Relaxed surfaces of LaPtGe2 (Immm)

Miller indices refer to the conventional cell with roughly a = 4.4 Å, b = 8.8 Å, c = 16.8 Å. A slab's termination, or an adsorbate's site, needn't be the most stable one. Unless it was free, the lattice is the bulk crystal's, which may come from another functional.

A (105) slab (32 Ge, 16 La and 16 Pt atoms), relaxed in r2SCAN:
64
Lattice="8.8887 0 0 -4.4443 14.0138 0 0 0 25.0184" pbc="T T F"
Ge -0.001 0.112 8.297
La 4.445 6.057 8.296
La 0 3.294 8.372
Ge 3.124 3.273 8.431
Ge 5.764 3.273 8.431
Pt -2.247 8.446 8.386
Pt 2.245 8.444 8.386
Ge 4.443 9.446 8.435
Ge 4.444 0.05 8.63
Ge -1.242 6.256 8.637
Ge 1.242 6.254 8.637
Ge 0 9.387 8.565
La -2.292 11.734 8.678
La 2.291 11.733 8.677
Pt 2.207 1.051 9.156
Pt 6.681 1.051 9.156
Pt 2.203 4.806 10.499
Pt 6.687 4.806 10.497
Ge 0 10.605 10.81
Ge 4.444 10.608 10.787
Ge 1.318 2.569 11.123
Ge 7.57 2.569 11.123
Ge -1.33 13.69 11.104
Ge 1.331 13.691 11.103
La 4.444 2.479 11.166
Ge 0 5.831 11.231
La -2.274 8.155 11.225
La 2.273 8.154 11.225
La 4.444 13.742 11.311
Ge 4.445 5.614 11.435
Pt -2.165 11.415 11.891
Pt 2.164 11.416 11.891
Pt 2.165 1.224 13.128
Pt 6.725 1.224 13.128
Ge 4.444 7.025 13.583
La 0 12.912 13.707
La 2.274 4.485 13.793
La 6.615 4.486 13.793
Ge 0 6.808 13.787
Ge -1.318 10.071 13.895
Ge 1.319 10.071 13.896
La 4.445 10.16 13.853
Ge -3.114 12.963 13.915
Ge 3.114 12.963 13.915
Ge 0 2.035 14.208
Ge 4.445 2.032 14.231
Pt -2.203 7.834 14.52
Pt 2.202 7.834 14.521
Pt -2.207 11.589 15.862
Pt 2.208 11.589 15.863
La 2.292 0.906 16.34
La 6.597 0.907 16.341
Ge -1.242 6.386 16.382
Ge 1.242 6.384 16.381
Ge 4.445 12.589 16.388
Ge 0 3.252 16.454
Ge 4.445 3.194 16.584
Pt 2.247 4.193 16.632
Pt 6.643 4.195 16.633
La 0 9.346 16.647
Ge 3.125 9.367 16.588
Ge 5.765 9.367 16.587
La 4.444 6.583 16.723
Ge 0.001 12.528 16.722

A (103) slab (24 Ge, 12 La and 12 Pt atoms), relaxed in r2SCAN:
48
Lattice="8.8887 0 0 -4.4443 10.7362 0 0 0 25.4858" pbc="T T F"
Ge -3.143 9.243 7.935
La 0 9.243 7.944
Ge 3.143 9.243 7.935
Ge 0 6.074 8.44
Ge 4.444 6.061 8.737
Pt -2.207 7.11 9.076
Pt 2.207 7.11 9.076
La 2.147 3.705 9.378
La 6.742 3.705 9.378
Pt 2.225 0.301 9.617
Pt 6.664 0.301 9.617
Ge 0 1.388 9.677
Ge 4.444 1.39 9.791
Ge -1.318 8.98 10.666
Ge 1.318 8.98 10.666
La 4.444 8.956 10.74
Ge 3.114 6.194 11.272
Ge 5.775 6.194 11.272
La 0 6.275 11.498
Ge 0 3.071 11.695
Ge 4.444 3.069 11.703
Pt 2.28 4.148 12.551
Pt 6.608 4.148 12.551
La 2.205 0.819 12.743
La 6.683 0.819 12.743
Pt -2.164 8.226 12.934
Pt 2.164 8.226 12.934
Ge 0 9.305 13.783
Ge 4.444 9.303 13.791
La 4.444 6.099 13.988
Ge -1.331 6.18 14.214
Ge 1.331 6.18 14.214
La 0 3.418 14.746
Ge 3.126 3.394 14.82
Ge 5.763 3.394 14.82
Ge 4.444 0.247 15.695
Ge 0 0.25 15.809
Pt 2.225 1.336 15.869
Pt 6.664 1.336 15.869
La -2.298 8.669 16.108
La 2.298 8.669 16.108
Pt 2.237 5.264 16.41
Pt 6.652 5.264 16.41
Ge 0 6.313 16.749
Ge 4.444 6.3 17.046
La 4.444 3.131 17.542
Ge 1.301 3.13 17.551
Ge 7.588 3.13 17.551

A (001) slab (32 Ge, 16 La and 16 Pt atoms), relaxed in r2SCAN:
64
Lattice="8.8887 0 0 0 9.0068 0 0 0 32.3294" pbc="T T F"
La 2.096 0 8.148
La 6.792 0 8.148
Ge 0 1.997 9.045
Ge 0 7.01 9.045
Ge 4.444 1.772 9.243
Ge 4.444 7.234 9.243
Pt 2.227 2.239 10.344
Pt 6.662 2.239 10.344
Pt 2.227 6.768 10.344
Pt 6.662 6.768 10.344
La 0 4.503 10.988
Ge 3.11 4.503 10.999
Ge 5.779 4.503 10.999
Ge 3.107 0 11.165
Ge 5.782 0 11.165
La 0 0 11.417
La 4.444 2.277 12.75
La 4.444 6.73 12.75
Ge 1.333 2.314 12.898
Ge 7.556 2.314 12.898
Ge 1.333 6.693 12.898
Ge 7.556 6.693 12.898
Pt 2.178 0 13.669
Pt 6.711 0 13.669
Pt 2.201 4.503 13.672
Pt 6.688 4.503 13.672
Ge 0 0 14.94
Ge 4.444 0 14.938
Ge 0 4.503 14.92
Ge 4.444 4.503 14.933
La 2.29 2.242 16.165
La 6.599 2.242 16.165
La 2.29 6.765 16.165
La 6.599 6.765 16.165
Ge 0 0 17.39
Ge 4.444 0 17.392
Ge 0 4.503 17.409
Ge 4.444 4.503 17.396
Pt 2.178 0 18.66
Pt 6.711 0 18.66
Pt 2.201 4.503 18.657
Pt 6.688 4.503 18.657
Ge 1.333 2.314 19.431
Ge 7.556 2.314 19.431
Ge 1.333 6.693 19.431
Ge 7.556 6.693 19.431
La 4.444 2.277 19.579
La 4.444 6.73 19.579
La 0 0 20.912
Ge 3.107 0 21.164
Ge 5.782 0 21.164
La 0 4.503 21.342
Ge 3.11 4.503 21.331
Ge 5.779 4.503 21.331
Pt 2.227 2.239 21.986
Pt 6.662 2.239 21.986
Pt 2.227 6.768 21.986
Pt 6.662 6.768 21.986
Ge 4.444 1.772 23.087
Ge 4.444 7.234 23.087
Ge 0 1.997 23.285
Ge 0 7.01 23.285
La 2.096 0 24.181
La 6.792 0 24.181

A (013) slab (24 Ge, 12 La and 12 Pt atoms), relaxed in r2SCAN:
48
Lattice="4.5034 0 0 2.2517 15.729 0 0 0 28.7327" pbc="T T F"
La 2.252 9.243 7.933
Ge 4.503 7.082 8.379
Pt 4.503 11.809 8.447
Ge 4.503 14.335 8.404
Ge 2.252 3.736 8.491
La 4.503 1.341 8.635
Pt 2.252 6.181 8.982
Ge 2.252 12.128 9.237
Ge 4.503 9.641 9.895
Ge 2.252 14.456 10.577
Pt 4.503 15.666 10.573
Ge 2.252 2.515 10.682
La 4.503 4.892 10.832
Ge 2.252 7.566 11.001
Pt 2.252 10.066 11.034
La 4.503 12.471 11.453
La 4.503 1.262 12.528
Pt 2.252 3.676 12.991
Ge 2.252 6.187 13.059
La 4.503 8.835 13.226
Ge 4.503 14.995 13.237
Ge 2.252 11.29 13.3
Pt 2.252 13.865 13.485
Ge 4.503 3.979 14.106
Ge 2.252 1.576 14.627
Pt 2.252 7.42 15.248
Ge 2.252 9.994 15.432
Ge 4.503 6.29 15.496
La 4.503 12.45 15.507
Pt 4.503 1.879 15.742
Ge 2.252 15.098 15.674
La 2.252 4.293 16.204
La 4.503 8.813 17.28
Pt 2.252 11.218 17.698
Ge 2.252 13.719 17.732
La 2.252 0.663 17.9
Ge 4.503 3.04 18.05
Pt 4.503 5.619 18.159
Ge 2.252 6.829 18.156
Ge 4.503 11.644 18.838
Ge 2.252 9.157 19.495
Pt 2.252 15.103 19.751
La 2.252 4.215 20.098
Ge 4.503 1.82 20.242
Ge 4.503 6.949 20.329
Pt 4.503 9.475 20.285
Ge 4.503 14.202 20.354
La 2.252 12.042 20.8
